Relaxed structures: P6/mmm YB2(10-11) on F-43m InP(110)

6 cells of YB2(10-11) on 4 of InP(110), with [1-210] along [1-1-1]; the film is strained by +3.1% and +0.1% in the plane and −0.4% along its normal. The learned potential PET-MAD placed the film on the substrate, for up to three pairs of terminations. DFT then relaxed up to 6 Å on each side of the interface, with the rest of the substrate held and the rest of the film rigid, and the same atoms of each slab alone.

The interface (72 B, 44 In, 44 P and 36 Y atoms), relaxed in r2SCAN+rVV10:
196
Lattice="8.3241 5.886 0 -8.3241 5.886 0 0 0 48" pbc="T T F"
P -2.083 4.235 6.528
P 2.079 4.235 6.528
P -2.083 10.121 6.528
P 2.079 10.121 6.528
In -4.165 5.468 7.189
In -0.003 5.468 7.189
In 4.159 5.468 7.189
In -0.003 11.354 7.189
In -2.079 2.93 8.749
In 2.084 2.93 8.749
In -2.079 8.816 8.749
In 2.084 8.816 8.749
P 0.002 1.466 8.849
P -4.16 7.352 8.849
P 0.002 7.352 8.849
P 4.164 7.352 8.849
P -2.08 4.383 10.883
P 2.082 4.383 10.883
In -4.16 5.865 10.943
In 0.002 5.865 10.943
In 4.164 5.865 10.943
P -2.08 10.269 10.883
P 2.082 10.269 10.883
In 0.002 11.752 10.943
P 0 1.472 12.989
In -2.081 2.943 12.989
In 2.081 2.943 12.989
P -4.162 7.357 12.989
P 0 7.358 12.989
P 4.162 7.357 12.989
In -2.081 8.829 12.989
In 2.081 8.829 12.989
In 0 0 15.07
P -6.243 4.414 15.07
P -2.081 4.415 15.07
P 2.081 4.415 15.07
P 6.243 4.414 15.07
In -4.162 5.886 15.07
In 0 5.886 15.07
In 4.162 5.886 15.07
P 0 1.472 17.151
In -2.081 2.943 17.151
In 2.081 2.943 17.151
P -4.162 7.357 17.151
P 0 7.358 17.151
P 4.162 7.357 17.151
In -2.081 8.829 17.151
In 2.081 8.829 17.151
In 0 0 19.232
P -6.243 4.414 19.232
P -2.081 4.415 19.232
P 2.081 4.415 19.232
P 6.243 4.414 19.232
In -4.162 5.886 19.232
In 0 5.886 19.232
In 4.162 5.886 19.232
P 0 1.472 21.313
In -2.081 2.943 21.313
In 2.081 2.943 21.313
P -4.162 7.357 21.313
P 0 7.358 21.313
P 4.162 7.357 21.313
In -2.081 8.829 21.313
In 2.081 8.829 21.313
P -6.274 4.488 23.301
P 2.061 4.516 23.281
In -4.114 5.79 23.332
In -0.06 5.919 23.397
In 4.22 5.894 23.404
P -2.072 10.27 23.443
In -0.056 0.063 23.463
P -2.041 4.332 23.5
In 2.065 2.896 25.179
P -4.182 7.323 25.34
In 2.201 8.867 25.303
P 4.293 7.43 25.445
P 0.064 7.468 25.407
In -2.127 8.792 25.54
P -0.009 1.379 25.69
In -1.962 3.097 25.812
P 2.115 4.212 27.29
P -6.035 4.27 27.428
In 0.49 6.064 27.472
In 3.958 6.066 27.533
In -5.151 6.719 27.563
In -0.09 11.241 27.604
P -2.495 9.935 27.836
P -1.741 4.735 27.925
B -1.254 4.066 29.714
B -2.453 9.146 29.668
Y 0.357 1.992 29.767
Y 3.117 3.897 29.806
Y -3.903 4.797 29.785
B 1.399 6.094 29.799
B -5.361 7.03 29.808
B 4.353 7.936 29.837
Y 1.683 8.773 29.765
Y 5.934 5.93 29.937
Y -1.167 6.891 29.892
B 0.224 11.04 29.914
B -2.305 2.66 30.397
B 0.448 4.681 30.435
B 3.27 6.589 30.389
B -3.709 7.551 30.413
B -6.464 5.642 30.486
B -0.823 9.612 30.454
B 1.135 3.722 31.817
B 3.892 5.663 31.842
B -3.029 6.649 31.813
B -1.609 1.763 31.855
B -5.803 4.696 31.853
B -0.22 8.639 31.853
Y -1.509 4.471 32.222
Y -5.65 7.452 32.248
Y 4.057 8.409 32.244
Y -2.867 9.394 32.197
Y 1.288 6.457 32.254
Y -0.095 11.381 32.322
B 0.082 2.28 32.599
B 2.857 4.236 32.603
B -4.082 5.209 32.603
B 5.637 6.187 32.622
B -1.305 7.185 32.614
B 1.471 9.145 32.627
B 0.735 1.379 34.13
B 3.509 3.324 34.123
B -3.429 4.302 34.12
B 6.261 5.274 34.126
B -0.667 6.261 34.121
B 2.116 8.235 34.132
Y -1.876 2.105 34.508
Y 0.899 4.067 34.508
Y -6.038 5.048 34.508
Y 3.673 6.029 34.508
Y -3.263 7.01 34.508
Y -0.489 8.972 34.508
B 2.453 1.871 34.898
B 5.228 3.833 34.898
B -1.709 4.814 34.898
B 8.002 5.795 34.898
B 1.066 6.776 34.898
B 3.841 8.738 34.898
B -1.062 3.899 36.403
B 1.712 5.861 36.403
B -5.224 6.842 36.403
B 4.487 7.823 36.403
B -2.45 8.804 36.403
B 0.325 10.766 36.403
Y 0.492 1.699 36.794
Y 3.267 3.661 36.794
Y -3.67 4.642 36.794
Y 6.042 5.623 36.794
Y -0.895 6.604 36.794
Y 1.88 8.566 36.794
B -2.107 2.435 37.177
B 0.668 4.397 37.177
B -6.269 5.378 37.177
B 3.442 6.359 37.177
B -3.494 7.34 37.177
B -0.72 9.302 37.177
B -1.468 1.526 38.728
B 1.307 3.488 38.728
B -5.63 4.469 38.728
B 4.082 5.45 38.728
B -2.855 6.431 38.728
B -0.08 8.393 38.728
Y -1.289 4.219 39.024
Y 1.486 6.181 39.024
Y -5.451 7.162 39.024
Y 4.26 8.143 39.024
Y -2.676 9.124 39.024
Y 0.098 11.086 39.024
B 0.246 2.05 39.474
B 3.021 4.013 39.474
B -3.916 4.994 39.474
B 5.795 5.974 39.474
B -1.141 6.955 39.474
B 1.633 8.918 39.474
B 0.953 1.05 40.983
B 3.728 3.012 40.983
B -3.209 3.993 40.983
B 6.502 4.974 40.983
B -0.434 5.955 40.983
B 2.34 7.917 40.983
Y -1.656 1.793 41.48
Y 1.119 3.755 41.48
B -1.495 4.516 41.466
Y -5.818 4.736 41.48
Y 3.894 5.717 41.48
B 1.28 6.478 41.466
Y -3.043 6.698 41.48
B -5.657 7.459 41.466
B 4.054 8.44 41.466
Y -0.269 8.66 41.48
B -2.882 9.421 41.466
B -0.108 11.383 41.466

The strained slab of P6/mmm YB2(10-11) alone (72 B and 36 Y atoms), relaxed in r2SCAN+rVV10:
108
Lattice="8.3241 5.886 0 -8.3241 5.886 0 0 0 25.6" pbc="T T F"
Y 0.321 1.954 6.997
Y 3.096 3.916 6.997
B -1.227 4.134 7.014
Y -3.841 4.897 6.997
Y 5.871 5.878 6.997
B 1.548 6.096 7.014
Y -1.066 6.859 6.997
B -5.389 7.077 7.013
B 4.322 8.058 7.013
Y 1.709 8.821 6.997
B -2.614 9.039 7.014
B 0.161 11.001 7.014
B -2.294 2.712 7.509
B 0.481 4.674 7.508
B -6.456 5.655 7.509
B 3.255 6.636 7.509
B -3.682 7.617 7.508
B -0.907 9.579 7.508
B -1.599 1.729 8.99
B 1.175 3.691 8.99
B -5.761 4.671 8.99
B 3.95 5.652 8.99
B -2.986 6.634 8.99
B -0.212 8.595 8.99
Y -1.472 4.488 9.428
Y 1.302 6.45 9.428
Y -5.634 7.431 9.428
Y 4.077 8.412 9.428
Y -2.86 9.393 9.428
Y -0.085 11.355 9.428
B 0.098 2.261 9.748
B 2.873 4.223 9.748
B -4.064 5.205 9.748
B 5.648 6.186 9.748
B -1.289 7.166 9.748
B 1.485 9.128 9.748
B 0.739 1.359 11.279
B 3.514 3.322 11.279
B -3.423 4.303 11.279
B 6.289 5.284 11.279
B -0.648 6.264 11.279
B 2.127 8.227 11.279
Y -1.87 2.103 11.658
Y 0.905 4.065 11.658
Y -6.032 5.046 11.658
Y 3.679 6.027 11.658
Y -3.257 7.008 11.658
Y -0.483 8.97 11.658
B 2.459 1.869 12.049
B 5.234 3.831 12.049
B -1.703 4.812 12.049
B 8.008 5.793 12.049
B 1.072 6.774 12.049
B 3.846 8.736 12.049
B -1.057 3.897 13.554
B 1.718 5.859 13.554
B -5.219 6.84 13.554
B 4.493 7.821 13.554
B -2.444 8.802 13.554
B 0.331 10.764 13.554
Y 0.498 1.697 13.944
Y 3.273 3.659 13.944
Y -3.664 4.64 13.944
Y 6.048 5.621 13.944
Y -0.889 6.602 13.944
Y 1.885 8.564 13.944
B -2.101 2.433 14.327
B 0.673 4.395 14.327
B -6.263 5.376 14.327
B 3.448 6.357 14.327
B -3.489 7.338 14.327
B -0.714 9.3 14.327
B -1.462 1.524 15.879
B 1.313 3.486 15.879
B -5.624 4.467 15.879
B 4.088 5.448 15.879
B -2.849 6.429 15.879
B -0.074 8.391 15.879
Y -1.283 4.216 16.175
Y 1.492 6.178 16.175
Y -5.445 7.159 16.175
Y 4.266 8.14 16.175
Y -2.671 9.121 16.175
Y 0.104 11.083 16.175
B 0.252 2.048 16.625
B 3.026 4.01 16.625
B -3.91 4.991 16.625
B 5.801 5.972 16.625
B -1.136 6.953 16.625
B 1.639 8.915 16.625
B 0.959 1.048 18.133
B 3.733 3.01 18.133
B -3.203 3.991 18.133
B 6.508 4.972 18.133
B -0.429 5.953 18.133
B 2.346 7.915 18.133
Y -1.65 1.791 18.631
Y 1.125 3.753 18.631
B -1.489 4.514 18.616
Y -5.812 4.734 18.631
Y 3.899 5.715 18.631
B 1.286 6.476 18.616
Y -3.037 6.696 18.631
B -5.651 7.457 18.616
B 4.06 8.438 18.616
Y -0.263 8.658 18.631
B -2.877 9.419 18.616
B -0.102 11.381 18.616
